Relaxed surfaces of Hf3ScCo8 (R3m)

Miller indices refer to the conventional cell with roughly a = 4.9 Å, c = 23.9 Å. A slab's termination, or an adsorbate's site, needn't be the most stable one. Unless it was free, the lattice is the bulk crystal's, which may come from another functional.

A (0001) slab (16 Co, 6 Hf and 2 Sc atoms, net moment 17.6 μB), relaxed in r2SCAN with the first 8 atoms held:
24
Lattice="4.8681 0 0 -2.4341 4.2159 0 0 0 29.3867" pbc="T T F"
Co 0 0 11.96
Hf 0 2.811 12.484
Co 1.219 0.704 13.936
Co 3.649 0.704 13.936
Co 2.434 2.808 13.936
Sc 0 2.811 15.451
Co 2.434 1.405 15.934
Hf 0 0 16.403
Sc 0 0 7.361
Co 0 2.811 8.012
Hf 2.434 1.405 8.557
Co 0 1.393 9.945
Co -1.227 3.519 9.945
Co 1.227 3.519 9.945
Hf 2.434 1.405 11.491
Co 2.434 0.014 17.938
Co 1.229 2.101 17.938
Co 3.639 2.101 17.938
Hf 0 0 19.399
Co 0 2.811 19.847
Hf 2.434 1.405 20.601
Co 0 1.395 21.794
Co -1.226 3.518 21.794
Co 1.226 3.518 21.794

A (10-11) slab (24 Co, 9 Hf and 3 Sc atoms, net moment 26.2 μB), relaxed in r2SCAN with the first 12 atoms held:
36
Lattice="4.8681 0 0 -2.4341 8.0742 0 0 0 26.6783" pbc="T T F"
Sc 0 7.353 11.652
Co 1.214 1.845 11.913
Co 3.654 1.845 11.913
Co 2.434 5.861 11.917
Hf 0 4.432 12.168
Co -2.434 8.073 12.951
Hf 2.434 3.656 13.732
Co 0 2.212 13.984
Co -1.219 6.227 13.99
Co 1.219 6.227 13.99
Hf 2.434 0.706 14.253
Co 0 4.405 15.027
Sc 2.434 6.677 7.381
Co 0 4.959 7.824
Co 1.155 1.126 7.946
Co 3.713 1.126 7.946
Hf 2.434 3.628 8.011
Co 0 7.281 8.753
Hf 0 2.925 9.625
Co -1.228 5.49 9.789
Co 1.228 5.49 9.789
Co 2.434 1.468 9.864
Hf 2.434 8.007 10.068
Co 2.434 3.678 10.849
Sc 0 0.011 15.794
Co 0 6.58 16.046
Co 1.2 2.566 16.089
Co 3.668 2.566 16.089
Hf 2.434 5.145 16.312
Co 2.434 0.765 17.165
Hf 0 4.458 17.959
Co -1.228 7.026 18.094
Co 1.228 7.026 18.094
Co 2.434 2.881 18.162
Hf 0 1.397 18.41
Co 2.434 5.058 18.833

A (01-15) slab (32 Co, 12 Hf and 4 Sc atoms, net moment 35.2 μB), relaxed in r2SCAN with the first 18 atoms held:
48
Lattice="4.8681 0 0 2.4341 10.6108 0 0 0 27.4194" pbc="T T F"
Co 1.219 3.067 11.44
Co 3.649 3.067 11.44
Co 4.868 8.39 11.453
Hf 2.434 0.582 12.059
Co 2.434 5.029 12.237
Hf 2.434 9.486 12.426
Co 4.868 1.668 13.022
Co 3.648 6.991 13.036
Co 6.088 6.991 13.036
Hf 4.868 4.45 13.601
Co 4.868 8.939 13.818
Sc 2.434 2.805 14.024
Co 1.215 0.275 14.599
Co 3.653 0.275 14.599
Co 2.434 5.598 14.612
Hf 2.434 8.401 15.218
Co 4.868 2.237 15.397
Hf 4.868 6.694 15.585
Co 2.434 3.832 7.746
Sc 2.434 8.518 7.724
Co 4.868 0.649 8.388
Co 3.644 5.976 8.475
Co 6.092 5.976 8.475
Hf 4.868 3.374 8.87
Co 4.868 7.88 9.03
Hf 2.434 1.495 9.171
Co 2.434 4.406 9.88
Co 3.644 9.788 9.856
Co 6.092 9.788 9.856
Hf 2.434 7.296 10.434
Co 4.868 1.134 10.67
Sc 4.868 5.596 10.879
Co 1.208 4.22 16.234
Co 3.661 4.22 16.234
Co 4.868 9.466 16.166
Hf 2.434 1.687 16.741
Co 2.434 6.137 16.96
Sc 2.434 10.609 17.141
Co 3.645 8.069 17.769
Co 6.092 8.069 17.769
Co 4.868 2.925 17.88
Hf 4.868 5.796 18.49
Co 4.868 9.955 18.608
Hf 2.434 3.898 18.742
Co 1.213 1.279 19.055
Co 3.655 1.279 19.055
Co 2.434 6.555 19.262
Hf 2.434 9.266 19.739

A (10-14) slab (24 Co, 9 Hf and 3 Sc atoms, net moment 26.3 μB), relaxed in r2SCAN with the first 14 atoms held:
36
Lattice="4.8681 0 0 0 9.7373 0 0 0 25.3116" pbc="T T F"
Sc 2.434 0.01 10.927
Hf 2.434 4.857 10.942
Co 0 1.216 11.795
Co 0 3.658 11.786
Co 0 6.086 11.794
Co 0 8.512 11.803
Hf 2.434 7.325 12.639
Hf 2.434 2.411 12.672
Co 1.22 4.877 13.511
Co 3.648 4.877 13.511
Co 1.215 9.727 13.522
Co 3.653 9.727 13.522
Sc 0 2.444 14.369
Hf 0 7.29 14.385
Hf 0 2.418 7.744
Co 2.434 1.175 8.404
Co 2.434 3.662 8.386
Co 2.434 6.002 8.541
Co 2.434 8.55 8.518
Hf 0 5.089 9.139
Hf 0 9.528 9.191
Co 1.2 2.437 10.045
Co 3.668 2.437 10.045
Co 1.209 7.3 10.104
Co 3.659 7.3 10.104
Co 2.434 3.669 15.227
Co 2.434 6.063 15.21
Co 2.434 1.191 15.316
Co 2.434 8.552 15.293
Hf 0 4.842 16.025
Hf 0 0.016 16.205
Co 1.172 7.209 16.848
Co 3.696 7.209 16.848
Co 1.176 2.541 16.906
Co 3.692 2.541 16.906
Sc 2.434 4.86 17.848

A (10-17) slab (32 Co, 12 Hf and 4 Sc atoms, net moment 36.2 μB), relaxed in r2SCAN with the first 19 atoms held:
48
Lattice="4.8681 0 0 -2.4341 12.6486 0 0 0 25.0929" pbc="T T F"
Hf 0 9.352 10.669
Co 2.434 5.616 10.822
Co -1.214 11.954 10.805
Co 1.214 11.954 10.805
Hf 0 1.865 10.989
Co 2.434 3.28 11.474
Hf 0 4.703 11.95
Co 2.434 0.941 12.127
Co -1.219 7.253 12.145
Co 1.219 7.253 12.145
Sc 2.434 9.846 12.293
Co 0 11.243 12.8
Hf 2.434 12.631 13.319
Co 1.214 2.584 13.455
Co 3.654 2.584 13.455
Co 0 8.895 13.472
Hf 2.434 5.144 13.639
Co 0 6.559 14.124
Hf 2.434 7.981 14.6
Co 0 4.771 7.732
Hf 2.434 5.998 8.058
Co -1.156 8.616 8.33
Co 1.156 8.616 8.33
Co 0 2.238 8.419
Hf 0 11.207 8.366
Co 2.434 12.624 8.799
Hf 2.434 1.491 9.241
Co 2.434 10.365 9.449
Co 1.252 3.984 9.481
Co 3.616 3.984 9.481
Sc 0 6.524 9.656
Co 2.434 7.945 10.156
Co 0 4.213 14.777
Co -1.203 10.534 14.834
Co 1.203 10.534 14.834
Sc 2.434 0.482 14.947
Co 0 1.909 15.463
Hf 2.434 3.305 15.924
Co 1.234 5.777 16.117
Co 3.634 5.777 16.117
Co 2.434 12.133 16.188
Hf 0 8.268 16.357
Co 2.434 9.854 16.812
Co 2.434 7.574 17.128
Hf 0 11.247 17.211
Co 1.269 1.289 17.297
Co 3.599 1.289 17.297
Sc 0 4.04 17.655

A (02-21) slab (40 Co, 15 Hf and 5 Sc atoms, net moment 45.2 μB), relaxed in r2SCAN with the first 24 atoms held:
60
Lattice="4.8681 0 0 -2.4341 15.9639 0 0 0 25.6264" pbc="T T F"
Sc 0 6.696 10.78
Co 0 11.139 11.172
Hf 0 15.564 11.563
Co 0 1.125 11.695
Co -1.22 9.106 11.7
Co 1.22 9.106 11.7
Hf 2.434 2.585 11.827
Co 2.434 7.053 12.222
Hf 2.434 11.537 12.618
Co 1.219 5.001 12.745
Co 3.649 5.001 12.745
Co 0 12.982 12.748
Sc 2.434 14.492 12.879
Co 0 2.971 13.272
Hf 0 7.397 13.663
Co 1.22 0.939 13.799
Co 3.648 0.939 13.799
Co 2.434 8.921 13.795
Hf 0 10.381 13.927
Co 0 14.85 14.322
Hf 2.434 3.369 14.718
Co 0 4.815 14.848
Co -1.215 12.797 14.845
Co 1.215 12.797 14.845
Co -1.21 9.595 7.671
Co 1.21 9.595 7.671
Co 0 7.517 8.086
Hf 0 12.008 8.491
Sc 0 15.161 8.528
Co 2.434 13.369 8.61
Co 1.241 5.447 8.692
Co 3.628 5.447 8.692
Co 2.434 3.254 9.232
Hf 2.434 7.772 9.327
Co 1.206 1.301 9.626
Co 3.662 1.301 9.626
Co 0 9.329 9.633
Hf 2.434 10.76 9.755
Co 2.434 15.23 10.054
Hf 0 3.643 10.335
Co -1.193 13.195 10.618
Co 1.193 13.195 10.618
Co 2.434 5.229 10.689
Sc 2.434 6.343 14.982
Co 2.434 10.772 15.363
Hf 2.434 15.156 15.701
Co 2.434 0.647 15.94
Co -1.231 8.757 15.905
Co 1.231 8.757 15.905
Hf 0 2.25 16.128
Co 0 6.726 16.51
Hf 0 11.32 16.718
Co 1.224 4.691 16.929
Co 3.644 4.691 16.929
Co 2.434 12.74 16.913
Co 2.434 2.578 17.132
Sc 0 14.381 17.344
Hf 2.434 6.962 17.851
Co 0 8.639 17.942
Hf 2.434 10.019 17.95

A (11-23) slab (40 Co, 15 Hf and 5 Sc atoms, net moment 44.5 μB), relaxed in r2SCAN with the first 24 atoms held:
60
Lattice="8.4331 0 0 1.4051 8.3139 0 0 0 26.2124" pbc="T T F"
Co 2.8 0.238 10.993
Co 3.504 4.395 10.989
Co 7.74 4.39 10.998
Hf 8.421 0.002 11.427
Co 1.407 5.463 11.577
Hf 1.433 2.608 11.73
Co 7.039 2.375 12.159
Co 3.504 6.536 12.155
Co 7.74 6.532 12.164
Sc 4.23 2.136 12.598
Co 5.622 7.601 12.74
Hf 5.596 4.755 12.877
Co 2.099 0.357 13.317
Co 6.335 0.351 13.325
Co 2.8 4.514 13.32
Hf 8.421 4.278 13.754
Co 8.435 1.425 13.904
Hf 1.433 6.884 14.057
Co 2.099 2.498 14.482
Co 6.335 2.494 14.491
Co 7.039 6.651 14.486
Sc 4.23 6.411 14.926
Co 4.217 3.563 15.067
Hf 4.191 0.717 15.205
Co 8.247 2.116 7.637
Co 4.971 6.178 7.627
Co 8.974 6.321 7.679
Sc 5.261 1.863 7.788
Co 6.867 7.397 8.187
Hf 7.012 4.496 8.343
Co 3.433 0.112 8.7
Co 7.592 0.128 8.748
Co 4.262 4.33 8.707
Hf 1.566 3.917 8.983
Co 1.376 1.176 9.226
Hf 2.801 6.737 9.209
Co 3.502 2.279 9.793
Co 7.694 2.297 9.821
Co 8.472 6.356 9.855
Sc 5.602 6.21 10.335
Co 5.62 3.315 10.418
Hf 5.583 0.532 10.54
Co 1.446 0.483 15.621
Co 2.108 4.612 15.671
Co 6.329 4.626 15.657
Hf 7.038 0.237 16.013
Co 8.436 5.684 16.204
Hf 8.586 2.789 16.335
Co 2.079 6.75 16.798
Co 5.555 2.656 16.877
Co 6.334 6.676 16.937
Co 4.254 7.752 17.322
Hf 3.957 5.047 17.479
Co 5.104 0.497 17.722
Sc 2.888 2.171 17.701
Co 0.772 0.525 17.908
Co 1.23 4.596 17.968
Co 7.236 1.643 18.191
Hf 6.977 4.425 18.217
Hf 8.708 7.063 18.556

A (11-20) slab (40 Co, 15 Hf and 5 Sc atoms, net moment 42.5 μB), relaxed in r2SCAN with the first 24 atoms held:
60
Lattice="8.4331 0 0 -2.8102 7.9497 0 0 0 25.9559" pbc="T T F"
Co 5.611 0.495 11.154
Hf 2.798 0.989 11.154
Co 7.027 2.484 11.154
Hf 2.838 3.984 11.154
Co 0.011 4.472 11.154
Sc 5.635 4.973 11.154
Co 1.407 6.459 11.154
Hf 5.596 7.94 11.154
Co 0.712 2.489 12.368
Co 4.909 2.479 12.369
Co -0.693 6.464 12.373
Co 3.504 6.454 12.373
Hf 4.243 0.009 13.588
Co 1.416 0.497 13.588
Sc 7.04 0.998 13.588
Co 2.812 2.485 13.588
Hf 7.001 3.965 13.588
Co 4.205 4.47 13.588
Hf 1.393 4.964 13.588
Co 5.622 6.459 13.588
Co 0.712 2.489 14.807
Co 4.909 2.479 14.807
Co -0.693 6.464 14.802
Co 3.504 6.454 14.803
Co 4.907 2.499 7.647
Co 0.744 2.538 7.668
Co -0.654 6.427 7.661
Co 3.486 6.357 7.679
Sc 7.185 0.888 8.504
Hf 4.176 0.081 8.672
Hf 6.939 3.979 8.71
Hf 1.424 4.934 8.685
Co 1.453 0.478 8.777
Co 2.804 2.502 8.81
Co 4.185 4.448 8.799
Co 5.665 6.422 8.769
Co 4.97 2.441 9.933
Co 0.656 2.493 9.945
Co 3.475 6.501 9.927
Co -0.666 6.44 9.966
Hf 8.366 0.02 16.012
Hf 2.788 0.987 15.957
Hf 2.844 3.986 15.967
Co 0.014 4.473 16.033
Sc 5.629 4.991 15.964
Co 1.408 6.459 16.04
Co 5.621 0.484 16.079
Co 7.038 2.478 16.07
Co 5 2.42 17.344
Co 0.638 2.543 17.335
Co -0.61 6.396 17.346
Co 3.43 6.501 17.362
Co 1.458 0.492 18.16
Co 2.802 2.501 18.169
Co 4.206 4.471 18.189
Co 5.644 6.412 18.173
Hf 6.942 3.959 18.336
Hf 4.197 0.091 18.366
Hf 1.48 4.912 18.396
Sc 7.26 0.835 18.669

A (01-18) slab (40 Co, 15 Hf and 5 Sc atoms, net moment 42.8 μB), relaxed in r2SCAN with the first 24 atoms held:
60
Lattice="4.8681 0 0 0 13.7699 0 0 0 25.9855" pbc="T T F"
Hf 2.434 5.159 11.148
Co 1.215 9.464 11.15
Co 3.653 9.464 11.15
Hf 0 13.757 11.136
Co 1.22 2.59 11.169
Co 3.648 2.59 11.169
Hf 0 6.904 11.183
Sc 2.434 12.059 11.17
Co 2.434 0.872 12.384
Co 0 4.307 12.378
Co 2.434 7.74 12.369
Co 0 11.191 12.376
Hf 0 1.716 13.582
Hf 2.434 3.462 13.617
Co 1.219 6.022 13.584
Co 3.649 6.022 13.584
Sc 0 8.617 13.605
Hf 2.434 10.315 13.571
Co 1.214 12.918 13.603
Co 3.654 12.918 13.603
Co 2.434 0.865 14.812
Co 0 4.298 14.803
Co 2.434 7.749 14.81
Co 0 11.2 14.818
Co 2.434 0.751 7.669
Co 0 4.337 7.672
Co 2.434 7.812 7.69
Co 0 11.06 7.699
Sc 0 1.575 8.542
Hf 0 8.482 8.646
Hf 2.434 3.506 8.695
Hf 2.434 10.412 8.681
Co 1.223 6.019 8.814
Co 3.645 6.019 8.814
Co 1.214 12.876 8.799
Co 3.654 12.876 8.799
Co 2.434 0.927 9.936
Co 0 4.241 9.94
Co 2.434 7.798 9.945
Co 0 11.124 9.943
Hf 0 0.058 16.034
Sc 2.434 5.194 15.975
Hf 0 6.88 15.953
Hf 2.434 12.05 15.956
Co 1.219 2.569 16.065
Co 3.649 2.569 16.065
Co 1.217 9.472 16.057
Co 3.651 9.472 16.057
Co 0 4.2 17.338
Co 2.434 7.849 17.35
Co 2.434 0.94 17.36
Co 0 11.079 17.362
Co 1.213 6.032 18.176
Co 3.655 6.032 18.176
Co 1.231 12.88 18.176
Co 3.637 12.88 18.176
Hf 2.434 3.516 18.314
Hf 0 8.484 18.409
Hf 2.434 10.412 18.407
Sc 0 1.517 18.638
